Relaxed structures from a DFT study of these cases:
- a 2-atom Pt cluster on hydroxylated α-Al2O3(0001), with 15.3 bridging OH per nm²
- a single Pt adatom on hydroxylated α-Al2O3(0001), with 15.3 bridging OH per nm²
- a 3-atom Pt cluster on hydroxylated α-Al2O3(0001), with 15.3 bridging OH per nm²
- a 4-atom Pt cluster on hydroxylated α-Al2O3(0001), with 15.3 bridging OH per nm²
- a 5-atom Pt cluster on hydroxylated α-Al2O3(0001), with 15.3 bridging OH per nm²
- a 6-atom Pt cluster on hydroxylated α-Al2O3(0001), with 15.3 bridging OH per nm²

They can include metastable forms and reference structures, such as a clean host or a free molecule. Learned potentials proposed many of the starting structures, and made any amorphous part.

A slab (Al49H21O84Pt6, net moment 2 μB), relaxed in r2SCAN+rVV10 with the first 35 atoms held:
160
Lattice="12.5758 0 0 -6.2879 10.891 0 0 0 26" pbc="T T F"
Al 0.001 0 2
Al 8.085 1.556 2
Al 3.594 3.112 2
Al -0.897 4.668 2
Al 7.187 6.224 2
Al 2.696 7.78 2
Al -1.796 9.336 2
O 11.002 0.59 2.137
O 1.299 1.069 2.137
O 3.871 1.453 2.137
O 6.511 2.146 2.137
O 9.383 2.625 2.137
O -0.621 3.009 2.137
O 2.019 3.702 2.137
O 4.892 4.181 2.137
O 7.464 4.565 2.137
O -2.472 5.258 2.137
O 0.401 5.737 2.137
O 2.972 6.121 2.137
O 5.612 6.814 2.137
O -4.091 7.293 2.137
O -1.519 7.677 2.137
O 1.121 8.369 2.137
O 3.994 8.848 2.137
O 6.565 9.233 2.137
O -3.37 9.925 2.137
O -0.498 10.404 2.137
O 2.074 10.788 2.137
Al 5.39 1.038 3.002
Al 0.899 2.594 3.002
Al 8.984 4.149 3.002
Al 4.492 5.705 3.002
Al 0.001 7.261 3.002
Al -4.49 8.817 3.002
Al 3.594 10.373 3.002
Al 2.694 0.522 3.279
Al 10.779 2.074 3.281
Al 6.289 3.632 3.283
Al 1.799 5.187 3.282
Al -2.696 6.741 3.28
Al 5.389 8.297 3.283
Al 0.902 9.855 3.28
O 4.277 0.067 4.275
O 6.791 0.561 4.277
O 9.6 0.932 4.278
O -0.216 1.621 4.28
O 2.298 2.114 4.279
O 5.107 2.489 4.278
O 7.871 3.179 4.282
O 10.382 3.673 4.277
O 0.615 4.045 4.278
O 3.376 4.732 4.281
O 5.889 5.225 4.281
O 8.699 5.605 4.284
O -1.114 6.29 4.279
O 1.397 6.782 4.279
O 4.207 7.154 4.28
O 6.97 7.845 4.283
O -3.094 8.339 4.278
O -0.285 8.711 4.277
O 2.479 9.4 4.279
O 4.993 9.892 4.278
O -4.776 10.266 4.282
Al -0.898 4.667 5.143
Al -1.796 9.337 5.127
Al 8.093 1.556 5.156
Al 3.595 3.114 5.157
Al 7.18 6.22 5.161
Al 2.697 7.778 5.155
Al 6.28 10.89 5.155
Al 5.402 1.048 5.602
Al 0.895 2.594 5.61
Al 8.979 4.147 5.617
Al 4.485 5.703 5.622
Al 0.006 7.258 5.608
Al -4.502 8.824 5.604
Al 3.592 10.37 5.615
O 8.366 0.124 6.464
O 11.191 0.47 6.466
O 1.108 0.95 6.455
O 3.874 1.672 6.454
O 6.701 2.039 6.463
O 9.205 2.518 6.466
O -0.625 3.226 6.461
O 2.2 3.585 6.467
O 4.703 4.071 6.472
O 7.465 4.795 6.468
O -2.283 5.153 6.465
O 0.208 5.627 6.469
O 2.958 6.339 6.463
O 5.797 6.698 6.477
O 8.29 7.209 6.477
O -1.524 7.89 6.465
O 1.303 8.262 6.46
O 3.804 8.736 6.462
O 6.563 9.445 6.478
O -3.169 9.826 6.459
O -0.667 10.3 6.452
Al 2.686 0.537 7.342
Al 10.788 2.056 7.404
Al 6.291 3.628 7.402
Al 1.798 5.179 7.406
Al -2.719 6.741 7.362
Al 5.365 8.283 7.401
Al 0.933 9.86 7.41
Al 8.072 1.581 7.731
Al 3.566 3.127 7.742
Al -0.914 4.66 7.702
Al 2.655 7.793 7.729
Al -1.734 9.364 7.67
Al 6.283 10.889 7.734
Al 7.164 6.236 7.75
H -3.738 8.856 8.514
O -0.252 8.877 8.543
O 4.139 0.033 8.594
O 6.922 0.455 8.58
H 4.889 0.667 8.551
O 9.609 1.103 8.572
O -0.409 1.52 8.62
O 2.418 1.975 8.563
O 5.11 2.639 8.565
O 7.664 3.097 8.625
O -2.055 3.564 8.586
O 0.609 4.214 8.575
O 3.155 4.644 8.63
O 6.039 5.095 8.61
O 8.726 5.837 8.561
O -1.294 6.235 8.619
O 1.502 6.672 8.583
H -0.518 6.837 8.598
O 4.179 7.306 8.561
O -2.92 8.321 8.605
O 2.282 9.322 8.62
O 5.133 9.778 8.598
O -4.719 10.369 8.567
H 0.339 2.139 8.666
H 8.415 3.711 8.669
H 3.899 5.268 8.673
O 6.665 7.709 8.668
H 3.039 9.93 8.654
H 7.264 8.386 8.984
H 7.151 0.212 9.48
H 9.772 1.315 9.491
H 2.632 1.677 9.467
H 5.279 2.815 9.491
H -1.788 3.362 9.487
H 0.767 4.432 9.495
H 6.38 4.844 9.472
H 8.989 5.971 9.495
H 1.751 6.466 9.487
H 4.38 7.483 9.479
H -0.216 8.99 9.499
H 5.371 9.572 9.504
H -4.467 10.63 9.485
Pt -2.561 8.394 10.733
Pt -2.562 10.887 10.737
Pt -1.666 6.087 10.764
Pt -2.401 8.446 13.133
Pt -2.928 10.797 13.141
Pt -1.986 6.077 13.175

A slab (Al49H21O84Pt6, net moment 2 μB), relaxed in r2SCAN+rVV10 with the first 35 atoms held:
160
Lattice="12.5758 0 0 -6.2879 10.891 0 0 0 26" pbc="T T F"
Al 0.001 0 2
Al 8.085 1.556 2
Al 3.594 3.112 2
Al -0.897 4.668 2
Al 7.187 6.224 2
Al 2.696 7.78 2
Al -1.796 9.336 2
O 11.002 0.59 2.137
O 1.299 1.069 2.137
O 3.871 1.453 2.137
O 6.511 2.146 2.137
O 9.383 2.625 2.137
O -0.621 3.009 2.137
O 2.019 3.702 2.137
O 4.892 4.181 2.137
O 7.464 4.565 2.137
O -2.472 5.258 2.137
O 0.401 5.737 2.137
O 2.972 6.121 2.137
O 5.612 6.814 2.137
O -4.091 7.293 2.137
O -1.519 7.677 2.137
O 1.121 8.369 2.137
O 3.994 8.848 2.137
O 6.565 9.233 2.137
O -3.37 9.925 2.137
O -0.498 10.404 2.137
O 2.074 10.788 2.137
Al 5.39 1.038 3.002
Al 0.899 2.594 3.002
Al 8.984 4.149 3.002
Al 4.492 5.705 3.002
Al 0.001 7.261 3.002
Al -4.49 8.817 3.002
Al 3.594 10.373 3.002
Al 2.696 0.52 3.28
Al 10.78 2.076 3.281
Al 6.288 3.628 3.28
Al 1.796 5.184 3.281
Al -2.691 6.742 3.278
Al 5.391 8.301 3.276
Al 0.897 9.855 3.278
O 4.276 0.065 4.279
O 6.788 0.56 4.278
O 9.594 0.934 4.279
O -0.214 1.622 4.278
O 2.297 2.116 4.281
O 5.104 2.491 4.28
O 7.866 3.179 4.283
O 10.379 3.67 4.279
O 0.616 4.043 4.281
O 3.378 4.733 4.284
O 5.887 5.23 4.283
O 8.698 5.599 4.277
O -1.112 6.286 4.28
O 1.401 6.779 4.278
O 4.207 7.155 4.281
O 6.971 7.845 4.276
O -3.091 8.337 4.275
O -0.281 8.709 4.278
O 2.48 9.403 4.272
O 4.993 9.894 4.278
O -4.773 10.267 4.276
Al 7.191 6.225 5.135
Al 2.692 7.783 5.13
Al 0.005 0.005 5.153
Al 8.08 1.557 5.16
Al 3.591 3.109 5.16
Al -0.896 4.663 5.158
Al -1.791 9.332 5.155
Al 5.385 1.039 5.612
Al 0.895 2.593 5.621
Al 8.979 4.144 5.615
Al 4.488 5.698 5.609
Al -0.001 7.253 5.616
Al -4.478 8.82 5.599
Al 3.591 10.387 5.603
O 6.577 9.456 6.447
O 8.357 0.112 6.463
O 11.192 0.482 6.455
O 1.117 0.956 6.467
O 3.868 1.671 6.466
O 6.69 2.034 6.47
O 9.189 2.514 6.469
O -0.628 3.23 6.464
O 2.203 3.586 6.482
O 4.699 4.077 6.479
O 7.443 4.791 6.461
O -2.293 5.144 6.464
O 0.217 5.627 6.472
O 2.977 6.325 6.479
O 5.793 6.729 6.474
O 8.303 7.185 6.457
O -1.52 7.894 6.459
O 1.322 8.262 6.45
O 3.8 8.74 6.454
O -3.178 9.803 6.465
O -0.686 10.294 6.458
Al 5.399 8.357 7.337
Al 2.702 0.495 7.403
Al 10.777 2.07 7.403
Al 6.274 3.629 7.406
Al 1.784 5.165 7.431
Al -2.681 6.736 7.402
Al 0.882 9.86 7.366
Al -0.011 0.035 7.736
Al 8.058 1.585 7.741
Al 3.562 3.094 7.735
Al -0.933 4.678 7.732
Al 7.199 6.231 7.682
Al 2.687 7.759 7.677
Al -1.802 9.341 7.737
O -0.242 8.871 8.533
O 5.127 9.783 8.533
O 6.941 0.431 8.595
O 9.599 1.089 8.558
O -0.43 1.542 8.628
O 2.431 1.958 8.596
O 5.113 2.677 8.58
O 7.634 3.119 8.619
O 10.505 3.552 8.596
O 0.594 4.21 8.582
O 5.967 5.203 8.585
O 8.704 5.756 8.556
O -1.322 6.206 8.621
H 4.676 6.474 8.553
O 1.572 6.673 8.586
H -0.567 6.817 8.639
O 4.272 7.367 8.597
O 6.854 7.791 8.61
O -2.941 8.217 8.605
H 7.581 8.448 8.559
O 2.338 9.316 8.611
H 3.082 9.956 8.572
O -4.766 10.399 8.551
O -2.212 10.859 8.624
H 4.833 0.574 8.667
H 0.313 2.167 8.675
H 8.386 3.732 8.675
O 3.09 4.554 8.684
H 3.806 5.064 9.061
H 7.234 0.179 9.48
H 9.782 1.193 9.493
H 2.745 1.705 9.467
H 5.318 2.849 9.499
H -1.752 3.293 9.463
H 0.778 4.44 9.493
H 6.242 5.118 9.512
H 8.789 5.965 9.491
H 1.775 6.619 9.529
H -2.621 7.958 9.473
H 0.027 8.89 9.465
H 5.227 9.511 9.464
H -4.613 10.525 9.489
Pt 4.27 7.774 10.73
Pt 6.73 7.463 10.755
Pt 2.107 9.033 10.756
Pt 4.312 8.004 13.127
Pt 6.574 7.193 13.168
Pt 2.018 8.727 13.166

A slab (Al49H21O84Pt6, net moment 2 μB), relaxed in PBEsol with the first 35 atoms held:
160
Lattice="12.5758 0 0 -6.2879 10.891 0 0 0 26" pbc="T T F"
Al 0.001 0 2
Al 8.085 1.556 2
Al 3.594 3.112 2
Al -0.897 4.668 2
Al 7.187 6.224 2
Al 2.696 7.78 2
Al -1.796 9.336 2
O 11.002 0.59 2.137
O 1.299 1.069 2.137
O 3.871 1.453 2.137
O 6.511 2.146 2.137
O 9.383 2.625 2.137
O -0.621 3.009 2.137
O 2.019 3.702 2.137
O 4.892 4.181 2.137
O 7.464 4.565 2.137
O -2.472 5.258 2.137
O 0.401 5.737 2.137
O 2.972 6.121 2.137
O 5.612 6.814 2.137
O -4.091 7.293 2.137
O -1.519 7.677 2.137
O 1.121 8.369 2.137
O 3.994 8.848 2.137
O 6.565 9.233 2.137
O -3.37 9.925 2.137
O -0.498 10.404 2.137
O 2.074 10.788 2.137
Al 5.39 1.038 3.002
Al 0.899 2.594 3.002
Al 8.984 4.149 3.002
Al 4.492 5.705 3.002
Al 0.001 7.261 3.002
Al -4.49 8.817 3.002
Al 3.594 10.373 3.002
Al 2.694 0.522 3.29
Al 10.779 2.075 3.293
Al 6.289 3.632 3.295
Al 1.798 5.187 3.293
Al -2.696 6.74 3.291
Al 5.389 8.297 3.294
Al 0.902 9.855 3.291
O 4.275 0.07 4.284
O 6.79 0.56 4.286
O 9.602 0.932 4.286
O -0.218 1.623 4.289
O 2.296 2.112 4.289
O 5.108 2.49 4.287
O 7.869 3.182 4.291
O 10.38 3.672 4.286
O 0.616 4.045 4.288
O 3.374 4.734 4.29
O 5.887 5.224 4.29
O 8.701 5.606 4.294
O -1.116 6.294 4.289
O 1.394 6.78 4.288
O 4.209 7.154 4.289
O 6.968 7.846 4.292
O -3.095 8.337 4.287
O -0.283 8.712 4.285
O 2.477 9.402 4.288
O 4.99 9.889 4.287
O -4.775 10.267 4.291
Al -1.796 9.338 5.138
Al 8.093 1.558 5.169
Al 3.594 3.115 5.171
Al -0.898 4.668 5.156
Al 7.179 6.22 5.175
Al 2.696 7.777 5.167
Al 6.278 10.889 5.167
Al 5.401 1.05 5.614
Al 0.892 2.594 5.622
Al 8.978 4.149 5.63
Al 4.483 5.703 5.634
Al 0.003 7.259 5.621
Al -4.504 8.824 5.616
Al 3.59 10.37 5.627
O 8.365 0.128 6.482
O 11.191 0.47 6.483
O 1.106 0.948 6.472
O 3.874 1.674 6.473
O 6.701 2.041 6.481
O 9.206 2.519 6.484
O -0.629 3.227 6.478
O 2.198 3.584 6.487
O 4.7 4.07 6.492
O 7.464 4.797 6.486
O -2.282 5.157 6.486
O 0.204 5.629 6.491
O 2.955 6.34 6.481
O 5.795 6.697 6.494
O 8.286 7.211 6.496
O -1.529 7.891 6.481
O 1.301 8.263 6.479
O 3.8 8.735 6.478
O 6.56 9.446 6.495
O -3.168 9.829 6.475
O -0.665 10.301 6.469
Al 2.685 0.539 7.358
Al 10.788 2.054 7.426
Al 6.29 3.631 7.422
Al 1.796 5.178 7.427
Al -2.725 6.746 7.388
Al 5.36 8.281 7.418
Al 0.933 9.862 7.434
Al -0.918 4.659 7.728
Al -1.731 9.367 7.692
Al 8.069 1.584 7.757
Al 3.561 3.126 7.772
Al 7.163 6.24 7.78
Al 2.651 7.795 7.755
Al 6.281 10.888 7.76
H -3.748 8.917 8.539
O 4.147 0.047 8.626
O 6.908 0.457 8.61
H 4.908 0.697 8.583
O 9.609 1.088 8.601
O -0.406 1.526 8.65
O 2.4 1.968 8.592
O 5.112 2.622 8.591
O 10.509 3.562 8.622
O 0.607 4.2 8.606
O 6.031 5.094 8.646
O 8.731 5.829 8.591
O 1.485 6.673 8.613
H -0.492 6.854 8.63
O 4.177 7.285 8.586
O -2.935 8.335 8.632
O -0.25 8.86 8.569
O 5.113 9.78 8.623
O -4.71 10.341 8.594
H 0.358 2.151 8.682
O 7.667 3.109 8.654
H 8.433 3.73 8.682
O 3.154 4.654 8.661
H 3.909 5.29 8.689
O -1.287 6.245 8.658
O 6.658 7.724 8.697
O 2.287 9.332 8.65
H 3.058 9.948 8.668
H 7.274 8.429 8.958
H 7.178 0.183 9.501
H 9.771 1.337 9.522
H 2.647 1.625 9.494
H 5.281 2.833 9.52
H -1.744 3.333 9.509
H 0.758 4.462 9.527
H 6.426 4.809 9.487
H 9.028 5.979 9.533
H 1.781 6.442 9.508
H 4.39 7.492 9.506
H -0.257 8.989 9.536
H 5.383 9.55 9.524
H -4.419 10.622 9.519
Pt 3.688 0.013 10.735
Pt -2.571 8.418 10.735
Pt -1.7 6.114 10.765
Pt -2.452 8.464 13.137
Pt -2.995 10.81 13.132
Pt -2.051 6.094 13.169

A slab (Al49H21O84Pt6, net moment 2 μB), relaxed in rev-vdW-DF2 with the first 35 atoms held:
160
Lattice="12.5758 0 0 -6.2879 10.891 0 0 0 26" pbc="T T F"
Al 0.001 0 2
Al 8.085 1.556 2
Al 3.594 3.112 2
Al -0.897 4.668 2
Al 7.187 6.224 2
Al 2.696 7.78 2
Al -1.796 9.336 2
O 11.002 0.59 2.137
O 1.299 1.069 2.137
O 3.871 1.453 2.137
O 6.511 2.146 2.137
O 9.383 2.625 2.137
O -0.621 3.009 2.137
O 2.019 3.702 2.137
O 4.892 4.181 2.137
O 7.464 4.565 2.137
O -2.472 5.258 2.137
O 0.401 5.737 2.137
O 2.972 6.121 2.137
O 5.612 6.814 2.137
O -4.091 7.293 2.137
O -1.519 7.677 2.137
O 1.121 8.369 2.137
O 3.994 8.848 2.137
O 6.565 9.233 2.137
O -3.37 9.925 2.137
O -0.498 10.404 2.137
O 2.074 10.788 2.137
Al 5.39 1.038 3.002
Al 0.899 2.594 3.002
Al 8.984 4.149 3.002
Al 4.492 5.705 3.002
Al 0.001 7.261 3.002
Al -4.49 8.817 3.002
Al 3.594 10.373 3.002
Al 2.694 0.522 3.299
Al 10.78 2.074 3.301
Al 6.29 3.632 3.303
Al 1.799 5.187 3.301
Al -2.696 6.741 3.299
Al 5.389 8.297 3.303
Al 0.902 9.855 3.3
O 4.275 0.068 4.294
O 6.792 0.559 4.296
O 9.602 0.933 4.297
O -0.218 1.622 4.299
O 2.298 2.112 4.299
O 5.108 2.49 4.297
O 7.869 3.18 4.301
O 10.382 3.671 4.296
O 0.616 4.046 4.297
O 3.374 4.733 4.3
O 5.889 5.224 4.3
O 8.701 5.607 4.304
O -1.116 6.292 4.299
O 1.397 6.78 4.298
O 4.209 7.155 4.3
O 6.968 7.845 4.303
O -3.093 8.337 4.298
O -0.283 8.713 4.296
O 2.477 9.401 4.298
O 4.993 9.889 4.298
O -4.774 10.268 4.303
Al 8.094 1.556 5.184
Al 3.595 3.114 5.185
Al -0.897 4.667 5.17
Al 7.18 6.22 5.189
Al 2.697 7.777 5.183
Al -1.795 9.337 5.155
Al 6.28 10.889 5.183
Al 5.402 1.048 5.631
Al 0.895 2.594 5.639
Al 8.979 4.148 5.646
Al 0.006 7.258 5.638
Al -4.502 8.823 5.634
Al 3.592 10.37 5.644
Al 4.485 5.703 5.651
O 8.366 0.124 6.503
O 11.191 0.471 6.505
O 1.11 0.95 6.494
O 3.875 1.671 6.494
O 6.701 2.041 6.502
O 9.209 2.517 6.505
O -0.627 3.225 6.499
O 2.2 3.586 6.506
O 4.705 4.07 6.511
O 7.465 4.794 6.508
O -2.283 5.157 6.505
O 0.209 5.628 6.51
O 2.957 6.338 6.503
O 5.796 6.699 6.517
O 8.291 7.21 6.519
O -1.526 7.889 6.505
O 1.303 8.264 6.499
O 3.805 8.736 6.502
O 6.562 9.443 6.519
O -3.169 9.827 6.5
O -0.664 10.301 6.492
Al 2.688 0.538 7.389
Al 6.293 3.628 7.45
Al -2.719 6.742 7.414
Al 10.79 2.055 7.453
Al 1.799 5.178 7.454
Al 5.364 8.282 7.45
Al 0.935 9.861 7.459
Al -1.732 9.365 7.722
Al 8.073 1.582 7.785
Al 3.566 3.128 7.795
Al -0.914 4.659 7.754
Al 7.164 6.236 7.805
Al 2.653 7.793 7.783
Al 6.283 10.888 7.787
O 6.912 0.457 8.641
H 4.907 0.683 8.62
O 9.613 1.088 8.632
O 2.407 1.976 8.621
O 5.114 2.625 8.622
O 10.508 3.566 8.645
O 0.612 4.198 8.632
O 8.73 5.824 8.62
O 1.49 6.673 8.643
O 4.179 7.289 8.62
H -3.747 8.884 8.584
O -0.247 8.863 8.601
O -4.714 10.354 8.629
O 4.147 0.039 8.663
O -0.402 1.525 8.682
H 0.355 2.151 8.726
O 7.671 3.104 8.687
H 8.434 3.724 8.726
O 3.16 4.651 8.693
O 6.028 5.095 8.672
H 3.912 5.283 8.734
O -1.285 6.239 8.688
H -0.498 6.849 8.666
O 6.663 7.711 8.736
O -2.926 8.327 8.673
O 2.289 9.329 8.683
O 5.121 9.78 8.659
H 3.055 9.944 8.714
H 7.273 8.397 9.045
H 7.157 0.207 9.546
H 2.634 1.675 9.534
H 6.383 4.837 9.538
H 4.382 7.482 9.546
H 9.775 1.316 9.558
H 5.282 2.816 9.556
H -1.791 3.363 9.553
H 0.767 4.43 9.561
H 8.996 5.967 9.563
H 1.753 6.462 9.553
H -0.222 8.99 9.567
H 5.37 9.571 9.572
H -4.459 10.631 9.555
Pt 3.723 0.016 10.82
Pt -1.66 6.079 10.845
Pt -2.557 8.4 10.815
Pt -2.411 8.448 13.235
Pt -2.933 10.822 13.24
Pt -1.981 6.059 13.272
